Relaxed crystal structures

Hf2TiO6 (C2/m), relaxed in r2SCAN:
{"group": "C2/m", "cell": {"a": 10.939, "b": 3.93, "c": 11.739, "beta": 110.56}, "sites": [["Ti", "4i", 0.1152, 0, 0.1214], ["Hf", "4i", 0.122, 0, 0.4518], ["Hf", "4i", 0.1385, 0, 0.7995], ["O", "4i", 0.3095, 0, 0.185], ["O", "4i", 0.9189, 0, 0.0512], ["O", "4i", 0.3292, 0, 0.5333], ["O", "4i", 0.917, 0, 0.3879], ["O", "4i", 0.3459, 0, 0.8657], ["O", "4i", 0.9283, 0, 0.734]]}

Hf2TiO6 (P-1), relaxed in r2SCAN:
{"group": "P-1", "cell": {"a": 5.8, "b": 3.958, "c": 11.736, "alpha": 90.04, "beta": 109.39, "gamma": 70.1}, "sites": [["Ti", "2i", 0.2297, 0.9238, 0.1209], ["Hf", "2i", 0.2451, 0.8768, 0.452], ["Hf", "2i", 0.2762, 0.8609, 0.7995], ["O", "2i", 0.6185, 0.6913, 0.1851], ["O", "2i", 0.8353, 0.0931, 0.0507], ["O", "2i", 0.6599, 0.6706, 0.5325], ["O", "2i", 0.8333, 0.0851, 0.3878], ["O", "2i", 0.6941, 0.6597, 0.866], ["O", "2i", 0.8565, 0.0741, 0.7338]]}

Hf10SnO21 (P-1), relaxed in r2SCAN:
{"group": "P-1", "cell": {"a": 5.094, "b": 5.197, "c": 29.041, "alpha": 84.68, "beta": 87.74, "gamma": 89.62}, "sites": [["Hf", "2i", 0.7327, 0.5225, 0.0376], ["Hf", "2i", 0.1624, 0.0152, 0.0526], ["Hf", "2i", 0.6293, 0.8922, 0.1281], ["Hf", "2i", 0.0593, 0.385, 0.1431], ["Hf", "2i", 0.5248, 0.4296, 0.2184], ["Hf", "2i", 0.9531, 0.923, 0.2333], ["Hf", "2i", 0.4198, 0.8008, 0.3085], ["Hf", "2i", 0.8546, 0.2941, 0.3243], ["Hf", "2i", 0.3139, 0.3496, 0.4021], ["Hf", "2i", 0.7416, 0.8281, 0.4103], ["Sn", "2i", 0.256, 0.7468, 0.4963], ["O", "2i", 0.0475, 0.7561, 0.0039], ["O", "2i", 0.8471, 0.2138, 0.0865], ["O", "2i", 0.9448, 0.6936, 0.0942], ["O", "2i", 0.7444, 0.1516, 0.1767], ["O", "2i", 0.3961, 0.3212, 0.0285], ["O", "2i", 0.4999, 0.8041, 0.0619], ["O", "2i", 0.2919, 0.1034, 0.1188], ["O", "2i", 0.3957, 0.5863, 0.1523], ["O", "2i", 0.8391, 0.6639, 0.1846], ["O", "2i", 0.6394, 0.1213, 0.267], ["O", "2i", 0.7374, 0.6003, 0.275], ["O", "2i", 0.5389, 0.0611, 0.3568], ["O", "2i", 0.629, 0.5722, 0.3646], ["O", "2i", 0.4768, 0.053, 0.4493], ["O", "2i", 0.5385, 0.5505, 0.4552], ["O", "2i", 0.1878, 0.2284, 0.2093], ["O", "2i", 0.2911, 0.7112, 0.2428], ["O", "2i", 0.0825, 0.0112, 0.2998], ["O", "2i", 0.1878, 0.4958, 0.3338], ["O", "2i", 0.9852, 0.1397, 0.3921], ["O", "2i", 0.073, 0.6266, 0.4233]]}

Hf9TiSnO21 (P-1), relaxed in r2SCAN:
{"group": "P-1", "cell": {"a": 5.062, "b": 5.172, "c": 28.937, "alpha": 84.08, "beta": 87.08, "gamma": 89.64}, "sites": [["Hf", "2i", 0.731, 0.5199, 0.038], ["Hf", "2i", 0.159, 0.0116, 0.0531], ["Hf", "2i", 0.6224, 0.8842, 0.1294], ["Hf", "2i", 0.0508, 0.3759, 0.1445], ["Hf", "2i", 0.5128, 0.4158, 0.2206], ["Hf", "2i", 0.9398, 0.9072, 0.2356], ["Hf", "2i", 0.4042, 0.7842, 0.3114], ["Hf", "2i", 0.8341, 0.2719, 0.3277], ["Hf", "2i", 0.2887, 0.3299, 0.4044], ["Ti", "2i", 0.7216, 0.8017, 0.411], ["Sn", "2i", 0.2588, 0.7511, 0.5022], ["O", "2i", 0.0485, 0.7559, 0.004], ["O", "2i", 0.8408, 0.2083, 0.0873], ["O", "2i", 0.9407, 0.6873, 0.0952], ["O", "2i", 0.7329, 0.1401, 0.1785], ["O", "2i", 0.3948, 0.3182, 0.0285], ["O", "2i", 0.4961, 0.7987, 0.0629], ["O", "2i", 0.2853, 0.097, 0.1197], ["O", "2i", 0.3868, 0.5775, 0.1541], ["O", "2i", 0.8301, 0.6522, 0.1865], ["O", "2i", 0.6222, 0.1036, 0.2697], ["O", "2i", 0.7233, 0.5815, 0.2776], ["O", "2i", 0.5158, 0.0414, 0.3606], ["O", "2i", 0.611, 0.5598, 0.3674], ["O", "2i", 0.4844, 0.0371, 0.4511], ["O", "2i", 0.5049, 0.5428, 0.4542], ["O", "2i", 0.1758, 0.2144, 0.2112], ["O", "2i", 0.2778, 0.6955, 0.2454], ["O", "2i", 0.0641, -0.0083, 0.3026], ["O", "2i", 0.1726, 0.4708, 0.3369], ["O", "2i", 0.958, 0.1089, 0.3957], ["O", "2i", 0.0174, 0.6118, 0.4229]]}

Hf6Zr4SnO21 (P-1), relaxed in r2SCAN:
{"group": "P-1", "cell": {"a": 5.109, "b": 5.215, "c": 29.122, "alpha": 84.61, "beta": 87.73, "gamma": 89.61}, "sites": [["Zr", "2i", 0.7332, 0.522, 0.0382], ["Zr", "2i", 0.1633, 0.0146, 0.0528], ["Zr", "2i", 0.6315, 0.8913, 0.1294], ["Zr", "2i", 0.0619, 0.3838, 0.144], ["Hf", "2i", 0.5275, 0.4278, 0.2198], ["Hf", "2i", 0.9562, 0.9215, 0.2345], ["Hf", "2i", 0.4221, 0.798, 0.3093], ["Hf", "2i", 0.8571, 0.2912, 0.3251], ["Hf", "2i", 0.3149, 0.3479, 0.4024], ["Hf", "2i", 0.7433, 0.8257, 0.4106], ["Sn", "2i", 0.2575, 0.7472, 0.4964], ["O", "2i", 0.0469, 0.7556, 0.0041], ["O", "2i", 0.849, 0.2126, 0.0871], ["O", "2i", 0.946, 0.6929, 0.0951], ["O", "2i", 0.7478, 0.1514, 0.1782], ["O", "2i", 0.3977, 0.3196, 0.0285], ["O", "2i", 0.4999, 0.802, 0.0627], ["O", "2i", 0.2944, 0.1026, 0.1195], ["O", "2i", 0.3993, 0.5833, 0.1536], ["O", "2i", 0.8411, 0.6632, 0.1863], ["O", "2i", 0.6429, 0.119, 0.268], ["O", "2i", 0.7392, 0.5978, 0.276], ["O", "2i", 0.5419, 0.0579, 0.3574], ["O", "2i", 0.6303, 0.5694, 0.3652], ["O", "2i", 0.4797, 0.0521, 0.4495], ["O", "2i", 0.5385, 0.55, 0.4553], ["O", "2i", 0.1927, 0.2245, 0.2106], ["O", "2i", 0.2934, 0.7088, 0.2438], ["O", "2i", 0.0851, 0.0083, 0.3008], ["O", "2i", 0.1901, 0.4927, 0.3344], ["O", "2i", 0.9875, 0.1368, 0.3926], ["O", "2i", 0.0735, 0.6233, 0.4234]]}

Hf10SnO21 (P-1), relaxed in PBEsol:
{"group": "P-1", "cell": {"a": 5.08, "b": 5.187, "c": 28.91, "alpha": 84.73, "beta": 87.86, "gamma": 89.63}, "sites": [["Hf", "2i", 0.7335, 0.5238, 0.0376], ["Hf", "2i", 0.1613, 0.0166, 0.0526], ["Hf", "2i", 0.6296, 0.8918, 0.128], ["Hf", "2i", 0.0578, 0.3845, 0.1431], ["Hf", "2i", 0.5247, 0.4318, 0.2184], ["Hf", "2i", 0.951, 0.9254, 0.2333], ["Hf", "2i", 0.4189, 0.8014, 0.3084], ["Hf", "2i", 0.8519, 0.2945, 0.3244], ["Hf", "2i", 0.3128, 0.352, 0.4022], ["Hf", "2i", 0.738, 0.8307, 0.4103], ["Sn", "2i", 0.2518, 0.747, 0.4966], ["O", "2i", 0.0485, 0.7566, 0.0037], ["O", "2i", 0.8458, 0.2145, 0.0868], ["O", "2i", 0.9453, 0.6939, 0.0939], ["O", "2i", 0.7426, 0.1521, 0.1769], ["O", "2i", 0.3949, 0.3235, 0.0289], ["O", "2i", 0.5007, 0.807, 0.0616], ["O", "2i", 0.2904, 0.1016, 0.1191], ["O", "2i", 0.3959, 0.5852, 0.1519], ["O", "2i", 0.8392, 0.6651, 0.1844], ["O", "2i", 0.6375, 0.123, 0.2672], ["O", "2i", 0.7367, 0.6016, 0.2748], ["O", "2i", 0.5354, 0.0633, 0.3569], ["O", "2i", 0.6274, 0.5744, 0.3644], ["O", "2i", 0.4736, 0.0537, 0.4492], ["O", "2i", 0.5368, 0.5501, 0.4549], ["O", "2i", 0.1862, 0.2311, 0.2095], ["O", "2i", 0.2903, 0.714, 0.2425], ["O", "2i", 0.0807, 0.0117, 0.2999], ["O", "2i", 0.1853, 0.4975, 0.334], ["O", "2i", 0.9826, 0.1416, 0.3923], ["O", "2i", 0.069, 0.6271, 0.4242]]}

TlHf9TaO21 (P-1), relaxed in r2SCAN:
{"group": "P-1", "cell": {"a": 5.091, "b": 5.172, "c": 29.708, "alpha": 83.88, "beta": 87.32, "gamma": 89.48}, "sites": [["Hf", "2i", 0.7308, 0.5193, 0.037], ["Hf", "2i", 0.16, 0.011, 0.0517], ["Hf", "2i", 0.6236, 0.8819, 0.1259], ["Hf", "2i", 0.0534, 0.3735, 0.1407], ["Hf", "2i", 0.5151, 0.4113, 0.2148], ["Hf", "2i", 0.9421, 0.9047, 0.2293], ["Hf", "2i", 0.4063, 0.7778, 0.3028], ["Hf", "2i", 0.8436, 0.2686, 0.3198], ["Hf", "2i", 0.2886, 0.3367, 0.3973], ["Ta", "2i", 0.7027, 0.8027, 0.4035], ["Tl", "2i", 0.2166, 0.7471, 0.5027], ["O", "2i", 0.0469, 0.7552, 0.004], ["O", "2i", 0.8432, 0.2065, 0.0849], ["O", "2i", 0.9408, 0.6865, 0.0928], ["O", "2i", 0.7372, 0.1382, 0.1735], ["O", "2i", 0.3974, 0.3153, 0.0274], ["O", "2i", 0.4947, 0.7946, 0.0616], ["O", "2i", 0.2894, 0.0987, 0.116], ["O", "2i", 0.386, 0.5782, 0.1504], ["O", "2i", 0.8302, 0.6483, 0.1818], ["O", "2i", 0.627, 0.0985, 0.262], ["O", "2i", 0.7253, 0.5775, 0.2708], ["O", "2i", 0.527, 0.033, 0.35], ["O", "2i", 0.6096, 0.5539, 0.3585], ["O", "2i", 0.4859, 0.0467, 0.436], ["O", "2i", 0.4984, 0.5495, 0.4429], ["O", "2i", 0.1822, 0.2063, 0.2049], ["O", "2i", 0.2755, 0.6843, 0.2397], ["O", "2i", 0.0737, 0.9972, 0.2937], ["O", "2i", 0.1687, 0.4777, 0.3302], ["O", "2i", 0.9648, 0.1046, 0.386], ["O", "2i", 0.0116, 0.6031, 0.4172]]}

InHf9TaO21 (P-1), relaxed in r2SCAN:
{"group": "P-1", "cell": {"a": 5.064, "b": 5.188, "c": 29.279, "alpha": 84.23, "beta": 86.56, "gamma": 89.64}, "sites": [["Hf", "2i", 0.729, 0.5206, 0.0376], ["Hf", "2i", 0.1564, 0.0127, 0.0524], ["Hf", "2i", 0.6159, 0.8861, 0.1277], ["Hf", "2i", 0.0439, 0.3782, 0.1426], ["Hf", "2i", 0.502, 0.4189, 0.2178], ["Hf", "2i", 0.9272, 0.9122, 0.2325], ["Hf", "2i", 0.3868, 0.7865, 0.3072], ["Hf", "2i", 0.824, 0.28, 0.3235], ["Hf", "2i", 0.2682, 0.3402, 0.4031], ["Ta", "2i", 0.688, 0.8153, 0.4082], ["In", "2i", 0.2145, 0.7413, 0.5022], ["O", "2i", 0.0482, 0.7562, 0.0039], ["O", "2i", 0.8368, 0.21, 0.0862], ["O", "2i", 0.9359, 0.6888, 0.0939], ["O", "2i", 0.7244, 0.143, 0.1761], ["O", "2i", 0.3926, 0.3199, 0.0283], ["O", "2i", 0.4937, 0.8011, 0.0618], ["O", "2i", 0.2788, 0.0978, 0.1183], ["O", "2i", 0.3798, 0.5791, 0.1519], ["O", "2i", 0.8204, 0.6552, 0.1841], ["O", "2i", 0.6099, 0.1091, 0.266], ["O", "2i", 0.7097, 0.5874, 0.2743], ["O", "2i", 0.5038, 0.0433, 0.3556], ["O", "2i", 0.5911, 0.5655, 0.3635], ["O", "2i", 0.4608, 0.0478, 0.4437], ["O", "2i", 0.4938, 0.5531, 0.4499], ["O", "2i", 0.1654, 0.2181, 0.2085], ["O", "2i", 0.2649, 0.6988, 0.2421], ["O", "2i", 0.0507, 0.9983, 0.2986], ["O", "2i", 0.1579, 0.4772, 0.3332], ["O", "2i", 0.938, 0.125, 0.3907], ["O", "2i", 0.0097, 0.6339, 0.4181]]}

TlHf9TaO21 (P-1), relaxed in r2SCAN:
{"group": "P-1", "cell": {"a": 5.185, "b": 5.271, "c": 28.727, "alpha": 85.64, "beta": 85.72, "gamma": 91.99}, "sites": [["Hf", "2i", 0.5169, 0.1425, 0.0492], ["Hf", "2i", 0.9334, 0.6443, 0.0484], ["Hf", "2i", 0.9867, 0.1204, 0.1284], ["Hf", "2i", 0.4029, 0.6224, 0.1276], ["Hf", "2i", 0.4384, 0.9072, 0.2262], ["Hf", "2i", 0.8532, 0.4086, 0.2253], ["Hf", "2i", 0.9074, 0.8833, 0.3075], ["Hf", "2i", 0.3202, 0.387, 0.3023], ["Hf", "2i", 0.7494, 0.1891, 0.4014], ["Ta", "2i", 0.3549, 0.6383, 0.4032], ["Tl", "2i", 0.2274, 0.2264, 0.5043], ["O", "2i", 0.8308, 0.3239, 0.0126], ["O", "2i", 0.6577, 0.8249, 0.0126], ["O", "2i", 0.7496, 0.0897, 0.1892], ["O", "2i", 0.5765, 0.5886, 0.1896], ["O", "2i", 0.6993, 0.8415, 0.3708], ["O", "2i", 0.5198, 0.3684, 0.3608], ["O", "2i", 0.0891, 0.4408, 0.1644], ["O", "2i", 0.2619, 0.9394, 0.1643], ["O", "2i", 0.0091, 0.2096, 0.3414], ["O", "2i", 0.2046, 0.7126, 0.3406], ["O", "2i", 0.2224, 0.3739, 0.0792], ["O", "2i", 0.2064, 0.8729, 0.0794], ["O", "2i", 0.141, 0.1369, 0.2559], ["O", "2i", 0.1266, 0.6374, 0.2565], ["O", "2i", 0.3708, -0.0629, 0.4342], ["O", "2i", 0.0515, 0.4279, 0.4241], ["O", "2i", 0.6975, 0.3911, 0.0977], ["O", "2i", 0.7135, 0.8919, 0.0974], ["O", "2i", 0.6175, 0.1542, 0.2746], ["O", "2i", 0.6369, 0.6586, 0.2739], ["O", "2i", 0.5519, 0.4322, 0.4466]]}

Hf10SnO21 (P-1), relaxed in r2SCAN:
{"group": "P-1", "cell": {"a": 5.193, "b": 5.3, "c": 28.277, "alpha": 85.89, "beta": 85.48, "gamma": 91.81}, "sites": [["Hf", "2i", 0.5167, 0.1442, 0.0499], ["Hf", "2i", 0.9324, 0.646, 0.0491], ["Hf", "2i", 0.9847, 0.1241, 0.1302], ["Hf", "2i", 0.4001, 0.626, 0.1294], ["Hf", "2i", 0.4348, 0.9141, 0.2293], ["Hf", "2i", 0.849, 0.4161, 0.2284], ["Hf", "2i", 0.9028, 0.8937, 0.3108], ["Hf", "2i", 0.3148, 0.3951, 0.3074], ["Hf", "2i", 0.7475, 0.1954, 0.4081], ["Hf", "2i", 0.3572, 0.6611, 0.4077], ["Sn", "2i", 0.2408, 0.2242, 0.4948], ["O", "2i", 0.8276, 0.3277, 0.0125], ["O", "2i", 0.6606, 0.8286, 0.0125], ["O", "2i", 0.7439, 0.0986, 0.1917], ["O", "2i", 0.5771, 0.5981, 0.1919], ["O", "2i", 0.6906, 0.8575, 0.3754], ["O", "2i", 0.5193, 0.3792, 0.3666], ["O", "2i", 0.0894, 0.4423, 0.1669], ["O", "2i", 0.2561, 0.9411, 0.1668], ["O", "2i", 0.0117, 0.2116, 0.3471], ["O", "2i", 0.1834, 0.7137, 0.3456], ["O", "2i", 0.2209, 0.3751, 0.0803], ["O", "2i", 0.2053, 0.8743, 0.0805], ["O", "2i", 0.1372, 0.144, 0.2596], ["O", "2i", 0.1227, 0.6438, 0.2598], ["O", "2i", 0.4066, -0.0337, 0.4468], ["O", "2i", 0.0585, 0.3947, 0.4354], ["O", "2i", 0.6959, 0.3951, 0.099], ["O", "2i", 0.7117, 0.8958, 0.0988], ["O", "2i", 0.6133, 0.1639, 0.2785], ["O", "2i", 0.6309, 0.668, 0.2779], ["O", "2i", 0.5527, 0.4364, 0.4563]]}
